Relaxed structures: I41/amd HfSiO4(100) on Fd-3m Si(111)

2 cells of HfSiO4(100) on 6 of Si(111), with [010] along [1-21]; the film is strained by +1.4% and −3.4% in the plane and +1.1% along its normal. The learned potential PET-MAD placed the film on the substrate, for up to three pairs of terminations. DFT then relaxed up to 6 Å on each side of the interface, with the rest of the substrate held and the rest of the film rigid, and the same atoms of each slab alone.

The interface (6 H, 24 Hf, 96 O and 120 Si atoms), relaxed in r2SCAN+rVV10:
246
Lattice="0 6.6516 0 -11.5209 0 0 0 0 60.48" pbc="T T F"
H -11.509 0.006 7.803
H -7.669 0.006 7.803
H -3.829 0.006 7.803
H -9.589 3.332 7.803
H -5.749 3.332 7.803
H -1.909 3.332 7.803
Si -11.512 0.004 9.296
Si -7.672 0.004 9.296
Si -3.832 0.004 9.296
Si -9.592 3.33 9.296
Si -5.752 3.33 9.296
Si -1.911 3.33 9.296
Si -9.593 1.111 10.053
Si -5.753 1.111 10.053
Si -1.913 1.111 10.053
Si -11.513 4.437 10.053
Si -7.673 4.437 10.053
Si -3.833 4.437 10.053
Si -9.591 1.112 12.402
Si -5.751 1.112 12.402
Si -1.911 1.112 12.402
Si -11.512 4.438 12.402
Si -7.671 4.438 12.402
Si -3.831 4.438 12.402
Si -11.511 2.22 13.181
Si -7.671 2.22 13.181
Si -3.831 2.22 13.181
Si -9.591 5.546 13.181
Si -5.751 5.546 13.181
Si -1.911 5.546 13.181
Si -7.681 2.217 15.528
Si -3.84 2.217 15.528
Si 0 2.217 15.528
Si -9.601 5.543 15.528
Si -5.76 5.543 15.528
Si -1.92 5.543 15.528
Si -7.681 0 16.312
Si -3.84 0 16.312
Si 0 0 16.312
Si -9.601 3.326 16.312
Si -5.76 3.326 16.312
Si -1.92 3.326 16.312
Si -7.681 0 18.664
Si -3.84 0 18.664
Si 0 0 18.664
Si -9.601 3.326 18.664
Si -5.76 3.326 18.664
Si -1.92 3.326 18.664
Si -9.601 1.109 19.447
Si -5.76 1.109 19.447
Si -1.92 1.109 19.447
Si -7.681 4.434 19.447
Si -3.84 4.434 19.447
Si 0 4.434 19.447
Si -9.601 1.109 21.799
Si -5.76 1.109 21.799
Si -1.92 1.109 21.799
Si -7.681 4.434 21.799
Si -3.84 4.434 21.799
Si 0 4.434 21.799
Si -7.681 2.217 22.583
Si -3.84 2.217 22.583
Si 0 2.217 22.583
Si -9.601 5.543 22.583
Si -5.76 5.543 22.583
Si -1.92 5.543 22.583
Si -7.681 2.217 24.935
Si -3.84 2.217 24.935
Si 0 2.217 24.935
Si -9.601 5.543 24.935
Si -5.76 5.543 24.935
Si -1.92 5.543 24.935
Si -7.681 0 25.719
Si -3.84 0 25.719
Si 0 0 25.719
Si -9.601 3.326 25.719
Si -5.76 3.326 25.719
Si -1.92 3.326 25.719
Si -11.492 0.024 28.102
Si -7.707 0.008 28.066
Si -9.628 3.29 28.056
Si -5.737 3.334 28.066
Si -1.951 3.349 28.102
Si -3.817 6.615 28.057
Si -5.743 1.085 28.729
Si -7.701 4.41 28.729
Si -1.923 1.113 28.83
Si 0 4.44 28.83
Si -9.58 1.13 28.981
Si -3.863 4.455 28.981
Si -5.645 1.096 31.035
Si -7.801 4.422 31.035
Si -1.986 1.141 31.17
Si -11.46 4.466 31.171
Si -9.52 1.145 31.46
Si -3.927 4.471 31.461
Si -7.431 2.271 31.871
Si -0.046 2.251 31.903
Si -6.016 5.596 31.872
Si -1.879 5.577 31.903
Si -3.876 2.189 32.112
Si -9.571 5.514 32.112
O -6.613 2.33 33.514
O -6.834 5.656 33.514
O -0.521 2.276 33.645
O -1.406 5.602 33.645
Hf -4.534 2.262 34.807
Si -1.661 2.26 34.828
Hf -8.913 5.588 34.807
Si -0.266 5.586 34.828
O -10.754 0.168 34.858
O -4.924 0.18 34.919
O -8.511 1.029 34.89
O -2.684 1.025 34.894
Hf -10.32 2.262 34.946
Si -7.487 2.275 34.867
O -8.524 3.506 34.919
O -2.694 3.493 34.857
O -10.764 4.351 34.893
O -4.936 4.355 34.889
Si -5.961 5.601 34.867
Hf -3.127 5.588 34.946
O -6.387 2.258 36.031
O -7.061 5.583 36.031
O -0.644 2.262 36.085
O -1.283 5.587 36.086
O -9.932 2.253 36.988
O -4.161 2.262 36.958
O -9.287 5.586 36.958
O -3.516 5.578 36.988
O -11.368 0.162 38.185
O -5.612 0.16 38.163
O -7.834 1.03 38.166
O -2.081 1.026 38.184
Si -8.872 2.257 38.198
Hf -5.992 2.258 38.158
Si -3.12 2.257 38.181
Hf -0.25 2.257 38.186
O -7.837 3.486 38.165
O -2.08 3.488 38.187
O -11.366 4.352 38.187
O -5.613 4.355 38.169
Si -10.328 5.584 38.181
Hf -7.456 5.584 38.159
Si -4.576 5.583 38.198
Hf -1.677 5.583 38.187
O -9.912 2.255 39.419
O -4.152 2.255 39.419
O -9.296 5.587 39.419
O -3.536 5.587 39.419
O -6.415 2.257 40.262
O -0.655 2.257 40.262
O -7.034 5.584 40.264
O -1.273 5.584 40.264
O -10.737 0.172 41.498
O -4.977 0.172 41.498
O -8.472 1.019 41.499
O -2.712 1.019 41.499
Hf -10.325 2.258 41.498
Si -7.446 2.258 41.497
Hf -4.565 2.258 41.498
Si -1.686 2.258 41.497
O -8.473 3.495 41.496
O -2.713 3.495 41.496
O -10.735 4.345 41.496
O -4.975 4.345 41.496
Hf -8.883 5.584 41.497
Si -6.001 5.584 41.498
Hf -3.122 5.584 41.497
Si -0.241 5.584 41.498
O -6.416 2.261 42.733
O -0.656 2.261 42.733
O -7.032 5.58 42.732
O -1.271 5.58 42.732
O -9.914 2.259 43.578
O -4.154 2.259 43.578
O -9.295 5.583 43.575
O -3.535 5.583 43.575
O -11.354 0.169 44.81
O -5.593 0.169 44.81
O -7.855 1.019 44.809
O -2.094 1.019 44.809
Si -8.881 2.258 44.811
Hf -6.002 2.258 44.811
Si -3.121 2.258 44.811
Hf -0.242 2.258 44.811
O -7.857 3.498 44.812
O -2.096 3.498 44.812
O -11.352 4.345 44.812
O -5.592 4.345 44.812
Si -10.326 5.583 44.811
Hf -7.445 5.584 44.811
Si -4.566 5.583 44.811
Hf -1.684 5.584 44.811
O -9.912 2.255 46.046
O -4.152 2.255 46.046
O -9.296 5.587 46.046
O -3.536 5.587 46.046
O -6.415 2.257 46.889
O -0.655 2.257 46.889
O -7.034 5.584 46.891
O -1.273 5.584 46.891
O -10.733 0.165 48.127
O -4.973 0.165 48.127
O -8.477 1.024 48.127
O -2.716 1.024 48.127
Hf -10.307 2.258 48.132
Si -7.444 2.256 48.121
Hf -4.547 2.258 48.132
Si -1.684 2.256 48.121
O -8.476 3.49 48.124
O -2.716 3.49 48.124
O -10.733 4.349 48.125
O -4.972 4.349 48.125
Hf -8.901 5.584 48.133
Si -6.004 5.583 48.122
Hf -3.141 5.584 48.133
Si -0.244 5.583 48.122
O -6.387 2.258 49.343
O -0.627 2.258 49.343
O -7.062 5.581 49.344
O -1.302 5.581 49.344
O -9.871 2.258 50.211
O -4.111 2.258 50.211
O -9.336 5.581 50.212
O -3.575 5.581 50.212
Hf -5.963 2.257 51.381
Hf -0.203 2.257 51.381
Hf -7.486 5.582 51.382
Hf -1.725 5.582 51.382
O -11.389 0.128 51.57
O -5.629 0.128 51.57
O -7.818 1.058 51.571
O -2.057 1.058 51.571
Si -8.931 2.256 51.57
Si -3.171 2.256 51.57
O -7.818 3.455 51.572
O -2.058 3.455 51.572
O -11.391 4.384 51.573
O -5.631 4.384 51.573
Si -10.277 5.581 51.57
Si -4.517 5.581 51.57
O -10.115 2.256 52.647
O -4.354 2.256 52.647
O -9.095 5.583 52.647
O -3.334 5.583 52.647

The strained slab of I41/amd HfSiO4(100) alone (24 Hf, 96 O and 24 Si atoms), relaxed in r2SCAN+rVV10:
144
Lattice="0 6.6516 0 -11.5209 0 0 0 0 32" pbc="T T F"
O -6.207 2.261 6.515
O -0.447 2.261 6.515
O -7.24 5.587 6.515
O -1.479 5.587 6.515
O -10.696 0.131 7.59
O -4.935 0.131 7.59
O -8.511 1.065 7.59
O -2.751 1.065 7.59
Si -7.396 2.261 7.586
Si -1.635 2.261 7.586
O -8.511 3.457 7.589
O -2.751 3.457 7.589
O -10.696 4.391 7.59
O -4.935 4.391 7.59
Si -6.051 5.587 7.587
Si -0.29 5.587 7.587
Hf -10.358 2.261 7.772
Hf -4.597 2.261 7.772
Hf -8.849 5.587 7.772
Hf -3.089 5.587 7.772
O -6.457 2.262 8.945
O -0.697 2.262 8.945
O -6.989 5.586 8.945
O -1.229 5.586 8.945
O -9.944 2.262 9.812
O -4.184 2.262 9.812
O -9.263 5.587 9.812
O -3.503 5.587 9.812
O -11.357 0.17 11.025
O -5.596 0.17 11.025
O -7.851 1.028 11.025
O -2.09 1.028 11.025
Si -8.883 2.261 11.033
Hf -6.02 2.261 11.022
Si -3.123 2.261 11.033
Hf -0.259 2.261 11.022
O -7.851 3.496 11.027
O -2.091 3.496 11.027
O -11.356 4.353 11.027
O -5.595 4.353 11.027
Si -10.324 5.588 11.033
Hf -7.427 5.588 11.023
Si -4.563 5.588 11.033
Hf -1.666 5.588 11.023
O -9.911 2.259 12.264
O -4.151 2.259 12.264
O -9.296 5.591 12.265
O -3.535 5.591 12.265
O -6.414 2.261 13.108
O -0.654 2.261 13.108
O -7.033 5.589 13.11
O -1.273 5.589 13.11
O -10.736 0.176 14.344
O -4.976 0.176 14.344
O -8.472 1.023 14.345
O -2.711 1.023 14.345
Hf -10.324 2.262 14.343
Si -7.445 2.262 14.343
Hf -4.564 2.262 14.343
Si -1.685 2.262 14.343
O -8.473 3.499 14.342
O -2.712 3.499 14.342
O -10.734 4.349 14.341
O -4.974 4.349 14.341
Hf -8.882 5.588 14.343
Si -6 5.588 14.343
Hf -3.121 5.588 14.343
Si -0.24 5.588 14.343
O -6.415 2.265 15.578
O -0.655 2.265 15.578
O -7.031 5.585 15.578
O -1.271 5.585 15.578
O -9.913 2.263 16.423
O -4.153 2.263 16.423
O -9.295 5.587 16.421
O -3.534 5.587 16.421
O -11.353 0.173 17.655
O -5.593 0.173 17.655
O -7.854 1.023 17.655
O -2.094 1.023 17.655
Si -8.881 2.262 17.657
Hf -6.002 2.262 17.656
Si -3.12 2.262 17.657
Hf -0.241 2.262 17.656
O -7.856 3.502 17.657
O -2.096 3.502 17.657
O -11.352 4.349 17.658
O -5.591 4.349 17.658
Si -10.326 5.588 17.656
Hf -7.444 5.588 17.657
Si -4.565 5.588 17.656
Hf -1.684 5.588 17.657
O -9.911 2.259 18.892
O -4.151 2.259 18.892
O -9.296 5.591 18.892
O -3.535 5.591 18.892
O -6.414 2.261 19.735
O -0.654 2.261 19.735
O -7.033 5.589 19.737
O -1.273 5.589 19.737
O -10.732 0.17 20.973
O -4.972 0.17 20.973
O -8.476 1.028 20.973
O -2.716 1.028 20.973
Hf -10.307 2.262 20.978
Si -7.443 2.26 20.966
Hf -4.546 2.262 20.978
Si -1.683 2.26 20.966
O -8.475 3.494 20.97
O -2.715 3.494 20.97
O -10.732 4.353 20.97
O -4.972 4.353 20.97
Hf -8.901 5.588 20.978
Si -6.004 5.587 20.968
Hf -3.14 5.588 20.978
Si -0.243 5.587 20.968
O -6.387 2.263 22.189
O -0.626 2.263 22.189
O -7.062 5.586 22.19
O -1.301 5.586 22.19
O -9.87 2.262 23.056
O -4.11 2.262 23.056
O -9.335 5.585 23.057
O -3.575 5.585 23.057
Hf -5.962 2.261 24.226
Hf -0.202 2.261 24.226
Hf -7.485 5.586 24.227
Hf -1.724 5.586 24.227
O -11.389 0.132 24.415
O -5.628 0.132 24.415
O -7.817 1.062 24.416
O -2.056 1.062 24.416
Si -8.93 2.26 24.416
Si -3.17 2.26 24.416
O -7.817 3.459 24.418
O -2.057 3.459 24.418
O -11.391 4.388 24.419
O -5.63 4.388 24.419
Si -10.277 5.585 24.416
Si -4.516 5.585 24.416
O -10.114 2.26 25.492
O -4.354 2.26 25.492
O -9.094 5.587 25.493
O -3.334 5.587 25.493
